Relaxed surfaces of Mg3V2O8 (R-3m)

Miller indices refer to the conventional cell with roughly a = 6.0 Å, c = 13.7 Å. A slab's termination, or an adsorbate's site, needn't be the most stable one. Unless it was free, the lattice is the bulk crystal's, which may come from another functional.

A (02-21) slab (12 Mg, 32 O and 8 V atoms), relaxed in r2SCAN:
52
Lattice="5.9921 0 0 -2.9961 9.3147 0 0 0 25.7703" pbc="T T F"
O 0 5.542 7.137
O -1.386 8.131 8.449
O 1.386 8.131 8.449
O 0 3.161 8.525
V 0 4.984 8.622
Mg 2.996 6.898 8.892
V 0 8.488 9.289
Mg 1.348 2.068 9.354
Mg 4.644 2.068 9.354
O -1.472 5.511 9.444
O 1.472 5.511 9.444
O 2.996 1.064 9.621
O 0 0.738 9.913
O 0 7.582 10.757
O 2.996 7.471 10.925
O 1.399 2.843 11.187
O 4.593 2.843 11.187
Mg -1.482 6.225 11.393
Mg 1.482 6.225 11.393
V 2.996 9.188 11.389
Mg 2.996 1.494 11.707
V 0 3.282 12.052
O 0 5.069 12.203
O 1.378 0.317 12.262
O 4.614 0.317 12.262
O 2.996 4.944 12.259
O 0 2.443 13.512
O -1.618 7.071 13.508
O 1.618 7.071 13.508
O 2.996 2.318 13.567
V 2.996 4.106 13.718
Mg 0 5.893 14.063
Mg 1.514 1.163 14.377
Mg 4.478 1.163 14.377
V 2.996 7.514 14.381
O 1.597 4.544 14.583
O 4.396 4.544 14.583
O 2.996 9.231 14.845
O 0 9.12 15.013
O 2.996 6.649 15.857
O 0 6.324 16.149
O 1.524 1.876 16.326
O 4.468 1.876 16.326
Mg -1.648 5.32 16.416
Mg 1.648 5.32 16.416
V 0 8.214 16.482
Mg 0 0.49 16.878
V 2.996 2.403 17.148
O 2.996 4.227 17.245
O -1.386 8.571 17.322
O 1.386 8.571 17.322
O 2.996 1.845 18.634

A (12-32) slab (18 Mg, 48 O and 12 V atoms), relaxed in r2SCAN with the first 31 atoms held:
78
Lattice="8.2956 0 0 -3.6064 9.0958 0 0 0 27.5771" pbc="T T F"
O 4.106 1.122 11.78
Mg 1.984 1.116 11.903
O 2.138 5.605 11.923
O -1.777 5.722 11.882
O -0.138 1.109 12.025
V 1.12 4.322 12.371
Mg 4.148 2.961 12.846
O 6.18 3.02 12.825
O 0.223 7.427 12.753
Mg 2.345 7.509 12.846
O 2.116 2.901 12.866
O 4.467 7.59 12.938
V 7.176 1.599 13.321
O 0.138 4.812 13.666
O 1.777 0.199 13.809
O 6.157 0.316 13.768
Mg 6.312 4.806 13.789
O 4.19 4.799 13.911
V -2.847 8.012 14.256
O -0.138 2.021 14.639
Mg 1.984 2.103 14.732
Mg 0.18 6.65 14.732
O 2.213 6.71 14.711
O 4.106 2.184 14.824
O -1.852 6.591 14.752
V 3.208 5.289 15.207
O 4.467 8.502 15.552
O 6.105 3.889 15.695
O 2.19 4.006 15.654
Mg 2.345 8.495 15.674
O 0.223 8.489 15.797
O 4.688 5.914 7.116
O -1.907 7.75 8.129
O 3.945 2.95 8.301
V 5.478 6.334 8.428
Mg 2.485 0.134 9.035
O -1.788 4.953 9.042
O 2.008 4.713 9.107
O 4.401 0.156 9.162
Mg 0.101 4.834 9.245
V 3.035 3.314 9.546
O 4.305 6.782 9.709
O 2.063 1.875 9.932
Mg 2.408 6.435 10.014
O 6.243 1.897 10.173
O 0.273 6.625 10.154
V 5.207 0.648 10.525
Mg 6.05 3.852 10.623
O 4.086 3.746 10.915
Mg 4.54 8.271 10.948
O 2.555 8.28 11.042
O -1.757 8.418 10.96
O 0.119 3.914 11.105
V -0.768 7.012 11.427
V 5.104 2.574 16.093
Mg -0.212 1.302 16.432
O 4.207 5.705 16.544
O 1.818 1.28 16.618
Mg -2.064 5.802 16.562
O 6.087 1.178 16.664
V -0.855 8.922 17.058
O 0.223 5.972 17.218
O 4.089 2.935 17.443
Mg 1.949 3.189 17.495
O -1.845 7.595 17.629
O 0.019 2.809 17.837
O 2.376 7.76 17.79
Mg 4.267 4.697 18.242
V 1.499 6.354 18.297
O 3.61 0.277 18.402
Mg 5.522 0.53 18.485
O 6.166 4.879 18.543
O 2.401 4.868 18.597
Mg -1.067 6.437 19.03
V -1.112 3.345 19.059
O 6.226 2.02 19.512
O 0.692 6.783 19.701
O -0.304 3.937 20.309

A (01-12) slab (9 Mg, 24 O and 6 V atoms), relaxed in r2SCAN:
39
Lattice="5.7368 0 0 0 5.9921 0 0 0 27.07" pbc="T T F"
O 0.37 5.963 7.125
O 2.874 5.952 7.131
Mg 4.485 5.86 7.939
V 1.62 5.944 8.228
O 1.606 4.501 9.245
O 1.619 1.375 9.269
Mg 0.262 2.915 9.407
O 4.677 1.212 9.485
O 4.669 4.573 9.488
V 4.723 5.897 10.566
Mg 1.876 1.434 11.379
O 0.466 2.917 11.423
Mg 1.876 4.398 11.372
O 0.419 5.909 11.449
O 3.229 5.91 11.537
O 3.361 2.915 11.55
V 4.765 2.914 12.522
O 4.767 1.536 13.502
O 4.767 4.292 13.502
Mg 3.39 5.91 13.535
O 2.013 1.536 13.568
O 2.014 4.292 13.568
V 2.015 2.914 14.548
O 3.419 2.915 15.52
O 3.552 5.91 15.533
O 0.578 2.917 15.647
O 0.625 5.909 15.621
Mg 4.905 1.434 15.691
Mg 4.905 4.398 15.698
V 2.058 5.897 16.504
O 2.104 1.212 17.585
O 2.112 4.573 17.582
Mg 0.782 2.915 17.663
O 5.161 1.375 17.801
O 5.175 4.501 17.825
V 5.161 5.944 18.842
Mg 2.296 5.86 19.131
O 0.674 5.963 19.945
O 3.906 5.952 19.939

A (11-20) slab (12 Mg, 32 O and 8 V atoms), relaxed in r2SCAN:
52
Lattice="5.7368 0 0 -0.5219 8.2792 0 0 0 26.5443" pbc="T T F"
O 1.587 4.723 7.242
O 4.281 3.712 7.269
Mg 3.586 5.448 7.491
O 5.233 6.174 8.468
V 1.03 5.383 8.636
O 2.696 1.933 8.777
V 4.142 2.94 8.757
O 2.496 6.508 8.777
O 5.445 1.934 8.919
Mg 2.925 0.104 9.186
O 1.034 4.277 9.943
O 4.055 4.156 10.024
Mg 1.26 2.174 10.128
Mg 3.913 6.209 10.265
O 0.914 8.254 10.466
O 3.812 8.272 10.535
Mg 5.426 4.155 11.667
O 2.846 1.957 11.768
O -0.034 2.162 11.768
O 5.283 6.168 11.768
O 2.409 6.346 11.795
V 0.981 7.259 11.833
V 4.277 1.058 11.857
Mg 1.334 2.108 13.243
O 0.957 8.245 13.212
O 4.272 0.098 13.253
O 4.086 4.105 13.332
O 1.142 4.238 13.292
Mg 3.942 6.247 13.301
O 5.538 2.207 14.749
V 4.11 3.119 14.711
V 1.147 5.197 14.687
O 2.676 2.028 14.777
O -0.283 6.097 14.776
O 2.573 6.302 14.776
Mg 2.819 0.015 14.877
O 1.205 4.133 16.009
O 4.043 4.114 16.079
Mg 1.306 2.069 16.279
Mg 3.868 6.314 16.416
O 1.448 0.016 16.52
O 4.164 0.138 16.601
Mg -0.205 4.244 17.358
O 2.315 6.073 17.625
O -0.112 2.368 17.768
O 5.303 6.073 17.767
V 1.013 7.08 17.787
V 4.16 1.243 17.908
O 2.625 2.035 18.076
Mg 0.979 1.308 19.054
O 4.716 0.583 19.302
O 1.151 7.852 19.275
